Relaxed crystal structures

Rh2MnPb (Fm-3m), relaxed in PBE:
{"group": "Fm-3m", "cell": {"a": 6.399}, "sites": [["Rh", "8c", 0.25, 0.25, 0.25], ["Mn", "4a", 0, 0, 0], ["Pb", "4b", 0.5, 0.5, 0.5]]}

MnFe2P (Fm-3m), relaxed in PBE:
{"group": "Fm-3m", "cell": {"a": 5.547}, "sites": [["Fe", "8c", 0.25, 0.25, 0.25], ["Mn", "4a", 0, 0, 0], ["P", "4b", 0.5, 0.5, 0.5]]}

Li2MnGe (Fm-3m), relaxed in PBE:
{"group": "Fm-3m", "cell": {"a": 6.11}, "sites": [["Li", "8c", 0.25, 0.25, 0.25], ["Mn", "4a", 0, 0, 0], ["Ge", "4b", 0.5, 0.5, 0.5]]}

LiMnO2 (R-3m), relaxed in PBE:
{"group": "R-3m", "cell": {"a": 2.835, "c": 14.484}, "sites": [["Li", "3a", 0, 0, 0], ["Mn", "3b", 0, 0, 0.5], ["O", "6c", 0, 0, 0.2424]]}
